Relaxed structures from a DFT study of Al(MeCp)Cl adsorbed on Al/Sc-terminated Al3Sc(111)

They can include metastable forms and reference structures, such as a clean host or a free molecule. Learned potentials proposed many of the starting structures, and made any amorphous part.

A slab (Al49C6ClH7Sc16), relaxed in rev-vdW-DF2 with the first 32 atoms held:
79
Lattice="11.5808 0 0 -5.7904 10.0292 0 0 0 25" pbc="T T F"
Sc 0 0 6
Al 2.895 0 6
Sc 5.79 0 6
Al 8.686 0 6
Al -1.448 2.507 6
Al 1.448 2.507 6
Al 4.343 2.507 6
Al 7.238 2.507 6
Sc -2.895 5.015 6
Al 0 5.015 6
Sc 2.895 5.015 6
Al 5.79 5.015 6
Al -4.343 7.522 6
Al -1.448 7.522 6
Al 1.448 7.522 6
Al 4.343 7.522 6
Al 1.448 0.836 8.364
Al 4.343 0.836 8.364
Al 7.238 0.836 8.364
Al 10.133 0.836 8.364
Sc 0 3.343 8.364
Al 2.895 3.343 8.364
Sc 5.79 3.343 8.364
Al 8.686 3.343 8.364
Al -1.448 5.85 8.364
Al 1.448 5.85 8.364
Al 4.343 5.85 8.364
Al 7.238 5.85 8.364
Sc -2.895 8.358 8.364
Al 0 8.358 8.364
Sc 2.895 8.358 8.364
Al 5.79 8.358 8.364
Al -0.018 1.698 10.748
Sc 2.891 1.681 10.721
Sc 8.68 1.672 10.71
Sc -0.005 6.695 10.709
Sc 5.79 6.698 10.709
Al 5.798 1.695 10.757
Al -1.426 4.166 10.767
Al 1.432 4.181 10.798
Al 4.35 4.183 10.795
Al 7.2 4.165 10.775
Al -2.898 6.732 10.771
Al 2.892 6.694 10.797
Al -4.322 9.19 10.759
Al -1.473 9.189 10.765
Al 1.469 9.185 10.769
Al 4.306 9.179 10.772
Sc -0.002 0.007 13.056
Sc 5.79 0.007 13.088
Sc -2.9 5.024 13.058
Al 2.884 0.006 13.207
Al -1.449 2.523 13.237
Al 1.371 2.494 13.173
Al 4.403 2.508 13.166
Al 7.239 2.522 13.24
Al -0.055 5.005 13.188
Al 5.825 5.008 13.198
Al -1.471 7.542 13.247
Al 1.46 7.58 13.185
Al 4.339 7.571 13.206
Sc 2.893 5.018 13.259
Al -4.327 7.556 13.253
Al 2.892 10.022 13.259
Al 2.837 2.869 15.382
H 5.76 0.794 15.568
Cl 2.894 5.117 15.863
H -0.504 9.177 16.134
H -3.152 9.034 16.243
C 5.312 0.212 16.408
C 2.733 0.03 16.599
C 3.95 0.728 16.734
H 0.608 0.629 16.915
C 1.667 0.879 16.952
H 6.017 0.333 17.245
C 3.647 2.054 17.169
C 2.192 2.142 17.315
H 4.362 2.776 17.564
H 1.655 2.955 17.802

A slab (Al49C6ClH7Sc16), relaxed in rev-vdW-DF2 with the first 32 atoms held:
79
Lattice="11.5808 0 0 -5.7904 10.0292 0 0 0 25" pbc="T T F"
Sc 0 0 6
Al 2.895 0 6
Sc 5.79 0 6
Al 8.686 0 6
Al -1.448 2.507 6
Al 1.448 2.507 6
Al 4.343 2.507 6
Al 7.238 2.507 6
Sc -2.895 5.015 6
Al 0 5.015 6
Sc 2.895 5.015 6
Al 5.79 5.015 6
Al -4.343 7.522 6
Al -1.448 7.522 6
Al 1.448 7.522 6
Al 4.343 7.522 6
Al 1.448 0.836 8.364
Al 4.343 0.836 8.364
Al 7.238 0.836 8.364
Al 10.133 0.836 8.364
Sc 0 3.343 8.364
Al 2.895 3.343 8.364
Sc 5.79 3.343 8.364
Al 8.686 3.343 8.364
Al -1.448 5.85 8.364
Al 1.448 5.85 8.364
Al 4.343 5.85 8.364
Al 7.238 5.85 8.364
Sc -2.895 8.358 8.364
Al 0 8.358 8.364
Sc 2.895 8.358 8.364
Al 5.79 8.358 8.364
Sc 2.899 1.674 10.712
Sc 8.693 1.67 10.738
Al -1.422 4.178 10.747
Sc -0.007 6.689 10.711
Sc 5.792 6.684 10.714
Al 0.003 1.691 10.806
Al 5.793 1.698 10.759
Al 1.416 4.164 10.768
Al 4.377 4.16 10.765
Al 7.214 4.163 10.754
Al -2.898 6.729 10.762
Al 2.892 6.722 10.768
Al -4.348 9.199 10.79
Al -1.482 9.179 10.771
Al 1.458 9.175 10.754
Al 4.328 9.183 10.803
Sc -2.89 5.017 13.038
Sc 2.899 5.012 13.052
Sc 0.004 10.028 13.068
Al 7.232 2.518 13.168
Al -1.419 2.58 13.212
Al 1.464 2.56 13.202
Al -0.001 5.006 13.241
Al -4.279 7.509 13.173
Al 1.458 7.522 13.228
Al 4.3 7.481 13.195
Al -2.853 9.988 13.181
Al 2.849 9.973 13.195
Sc 11.578 0.002 13.265
Al 4.369 2.526 13.253
Al 5.791 4.987 13.259
Al -1.452 7.525 13.276
Al 9.758 1.037 15.482
H 5.841 0.795 15.746
Cl -5.574 9.834 15.791
H 7.238 3.052 16.05
H 0.906 9.27 16.052
C 6.468 0.237 16.467
C 7.931 2.38 16.553
C 7.709 1.004 16.79
C 9.227 2.727 17.022
H -1.886 3.708 16.956
H 5.85 0.083 17.366
C 8.889 0.481 17.41
C 9.817 1.564 17.587
H 3.244 9.485 17.746
H -0.784 1.497 18.051

A slab (Al49C6ClH7Sc16), relaxed in rev-vdW-DF2 with the first 32 atoms held:
79
Lattice="11.5808 0 0 -5.7904 10.0292 0 0 0 25" pbc="T T F"
Sc 0 0 6
Al 2.895 0 6
Sc 5.79 0 6
Al 8.686 0 6
Al -1.448 2.507 6
Al 1.448 2.507 6
Al 4.343 2.507 6
Al 7.238 2.507 6
Sc -2.895 5.015 6
Al 0 5.015 6
Sc 2.895 5.015 6
Al 5.79 5.015 6
Al -4.343 7.522 6
Al -1.448 7.522 6
Al 1.448 7.522 6
Al 4.343 7.522 6
Al 1.448 0.836 8.364
Al 4.343 0.836 8.364
Al 7.238 0.836 8.364
Al 10.133 0.836 8.364
Sc 0 3.343 8.364
Al 2.895 3.343 8.364
Sc 5.79 3.343 8.364
Al 8.686 3.343 8.364
Al -1.448 5.85 8.364
Al 1.448 5.85 8.364
Al 4.343 5.85 8.364
Al 7.238 5.85 8.364
Sc -2.895 8.358 8.364
Al 0 8.358 8.364
Sc 2.895 8.358 8.364
Al 5.79 8.358 8.364
Sc 2.893 1.679 10.711
Sc 8.679 1.676 10.704
Sc -0.001 6.69 10.726
Sc 5.769 6.68 10.681
Al -0.009 1.702 10.81
Al 5.793 1.718 10.766
Al -1.449 4.174 10.795
Al 1.409 4.162 10.769
Al 4.369 4.161 10.759
Al 7.229 4.172 10.788
Al -2.896 6.716 10.801
Al 2.887 6.725 10.762
Al -4.343 9.206 10.764
Al -1.477 9.188 10.76
Al 1.478 9.184 10.761
Al 4.325 9.196 10.785
Sc 2.895 5.008 13.05
Al 7.118 7.496 13.014
Sc 5.807 0.014 13.054
Al -2.872 9.978 13.138
Al -1.422 2.507 13.22
Al 1.446 2.531 13.22
Al 4.364 2.521 13.239
Al 7.221 2.506 13.23
Al 0.036 4.956 13.184
Al 5.751 4.962 13.189
Al -1.311 7.542 13.238
Al 4.29 7.513 13.166
Al 1.5 7.558 13.236
Sc -5.761 10.015 13.245
Al 2.896 10.021 13.236
Sc -2.887 5.04 13.258
Al -3.121 7.314 15.168
H -0.226 0.701 15.771
Cl -2.822 5.187 15.933
C -5.482 9.802 16.012
H 3.569 0.661 16.088
H 4.435 8.284 16.058
H 2.188 1.78 16.157
C 5.487 8.517 16.222
C -4.142 9.738 16.396
C 2.596 0.847 16.573
C 6.439 7.644 16.714
C -3.86 8.36 16.785
H 6.284 6.605 16.997
H 2.797 1.011 17.646
H -3.123 8.144 17.569

A slab (Al49C6ClH7Sc16), relaxed in rev-vdW-DF2 with the first 32 atoms held:
79
Lattice="11.5808 0 0 -5.7904 10.0292 0 0 0 25" pbc="T T F"
Sc 0 0 6
Al 2.895 0 6
Sc 5.79 0 6
Al 8.686 0 6
Al -1.448 2.507 6
Al 1.448 2.507 6
Al 4.343 2.507 6
Al 7.238 2.507 6
Sc -2.895 5.015 6
Al 0 5.015 6
Sc 2.895 5.015 6
Al 5.79 5.015 6
Al -4.343 7.522 6
Al -1.448 7.522 6
Al 1.448 7.522 6
Al 4.343 7.522 6
Al 1.448 0.836 8.364
Al 4.343 0.836 8.364
Al 7.238 0.836 8.364
Al 10.133 0.836 8.364
Sc 0 3.343 8.364
Al 2.895 3.343 8.364
Sc 5.79 3.343 8.364
Al 8.686 3.343 8.364
Al -1.448 5.85 8.364
Al 1.448 5.85 8.364
Al 4.343 5.85 8.364
Al 7.238 5.85 8.364
Sc -2.895 8.358 8.364
Al 0 8.358 8.364
Sc 2.895 8.358 8.364
Al 5.79 8.358 8.364
Sc 2.897 1.667 10.713
Sc 8.678 1.672 10.71
Sc 0.007 6.683 10.738
Sc 5.793 6.687 10.711
Al -0.004 1.706 10.767
Al 5.787 1.712 10.763
Al -1.44 4.159 10.752
Al 1.433 4.167 10.801
Al 4.338 4.183 10.79
Al 7.204 4.163 10.772
Al -2.893 6.71 10.76
Al 2.897 6.705 10.806
Al -4.309 9.173 10.765
Al -1.472 9.175 10.755
Al 1.473 9.189 10.751
Al 4.31 9.177 10.767
Sc 5.795 0 13.041
Sc -2.892 5.011 13.077
Sc -5.788 10.023 13.051
Al -1.438 2.502 13.22
Al 1.405 2.462 13.194
Al 4.405 2.492 13.171
Al -0.046 4.952 13.181
Al 5.831 4.971 13.18
Al -4.319 7.54 13.247
Al -1.454 7.533 13.167
Al 1.471 7.588 13.229
Al 4.355 7.571 13.201
Al 2.892 10.017 13.242
Al 7.232 2.508 13.274
Sc 2.891 5.013 13.264
Al -2.896 10 13.26
Al 1.034 5.978 15.489
H -2.928 5.853 15.682
H -2.106 4.252 15.831
Cl 3.115 4.811 15.789
H -1.419 8.008 16.08
C -2.315 5.209 16.342
C -0.771 7.284 16.572
C -1.057 5.91 16.741
C 0.525 7.554 17.098
H 1.03 8.518 17.102
H 8.64 4.974 17.219
C 0.081 5.309 17.368
C 1.042 6.341 17.632
H 0.176 4.262 17.651
H 2.002 6.211 18.122

A slab (Al49C6ClH7Sc16), relaxed in rev-vdW-DF2 with the first 32 atoms held:
79
Lattice="11.5808 0 0 -5.7904 10.0292 0 0 0 25" pbc="T T F"
Sc 0 0 6
Al 2.895 0 6
Sc 5.79 0 6
Al 8.686 0 6
Al -1.448 2.507 6
Al 1.448 2.507 6
Al 4.343 2.507 6
Al 7.238 2.507 6
Sc -2.895 5.015 6
Al 0 5.015 6
Sc 2.895 5.015 6
Al 5.79 5.015 6
Al -4.343 7.522 6
Al -1.448 7.522 6
Al 1.448 7.522 6
Al 4.343 7.522 6
Al 1.448 0.836 8.364
Al 4.343 0.836 8.364
Al 7.238 0.836 8.364
Al 10.133 0.836 8.364
Sc 0 3.343 8.364
Al 2.895 3.343 8.364
Sc 5.79 3.343 8.364
Al 8.686 3.343 8.364
Al -1.448 5.85 8.364
Al 1.448 5.85 8.364
Al 4.343 5.85 8.364
Al 7.238 5.85 8.364
Sc -2.895 8.358 8.364
Al 0 8.358 8.364
Sc 2.895 8.358 8.364
Al 5.79 8.358 8.364
Sc 2.877 1.662 10.702
Sc 8.685 1.667 10.692
Sc -0.004 6.689 10.695
Sc 5.786 6.688 10.704
Al -0.007 1.718 10.78
Al 5.78 1.712 10.771
Al -1.442 4.177 10.81
Al 1.434 4.178 10.819
Al 4.327 4.165 10.783
Al 7.253 4.162 10.754
Al -2.893 6.695 10.789
Al 2.889 6.702 10.81
Al -4.331 9.185 10.755
Al -1.491 9.169 10.767
Al 1.469 9.179 10.761
Al 4.31 9.191 10.758
Al 5.804 4.851 13.01
Sc -0.012 10.021 13.047
Sc -0.007 0.015 13.065
Al -4.358 7.572 13.131
Al 8.664 -0.001 13.219
Al -1.447 2.524 13.232
Al 1.415 2.507 13.235
Al 4.34 2.454 13.209
Al 7.222 2.468 13.188
Al -0.036 4.994 13.212
Al -1.457 7.538 13.228
Al 1.424 7.566 13.182
Al 4.295 7.624 13.206
Sc 2.91 5.025 13.291
Sc 8.636 5.032 13.254
Al -2.915 9.998 13.261
Al 5.017 5.978 15.179
H -2.162 4.931 15.738
H 8.202 2.118 15.869
H -3.446 7.266 15.886
Cl 3.052 5.144 15.966
C 8.368 5.067 16.032
C 7.711 6.289 16.109
C 7.533 4.04 16.613
C 6.39 6.067 16.696
C 7.921 2.611 16.816
C 6.361 4.637 17.031
H 7.099 2.036 17.265
H 5.972 6.818 17.38
H 8.797 2.535 17.48
H 5.535 4.131 17.53
